Relaxed structures: CuGaSiSe4

In CuGaSiSe4, every Cu atom was replaced by Li, Ag or Au. Each began in the structure of CuGaSiSe4, and the atoms and the lattice relaxed within its symmetry.

LiGaSiSe4 (I-4), relaxed in r2SCAN:
{"group": "I-4", "cell": {"a": 5.96, "c": 9.8}, "sites": [["Ga", "2b", 0, 0, 0.5], ["Li", "2a", 0, 0, 0], ["Se", "8g", 0.2247, 0.7467, 0.636], ["Si", "2d", 0, 0.5, 0.75]]}

LiGaSiSe4 (I-4), relaxed in PBEsol:
{"group": "I-4", "cell": {"a": 5.908, "c": 9.701}, "sites": [["Ga", "2b", 0, 0, 0.5], ["Li", "2a", 0, 0, 0], ["Se", "8g", 0.2307, 0.7501, 0.6383], ["Si", "2d", 0, 0.5, 0.75]]}

AgGaSiSe4 (I-4), relaxed in PBEsol:
{"group": "I-4", "cell": {"a": 5.842, "c": 10.076}, "sites": [["Ag", "2a", 0, 0, 0], ["Ga", "2b", 0, 0, 0.5], ["Se", "8g", 0.2313, 0.7567, 0.6418], ["Si", "2d", 0, 0.5, 0.75]]}

AuGaSiSe4 (I-4), relaxed in PBEsol:
{"group": "I-4", "cell": {"a": 5.736, "c": 10.28}, "sites": [["Au", "2a", 0, 0, 0], ["Ga", "2b", 0, 0, 0.5], ["Se", "8g", 0.2382, 0.7588, 0.6421], ["Si", "2d", 0, 0.5, 0.75]]}
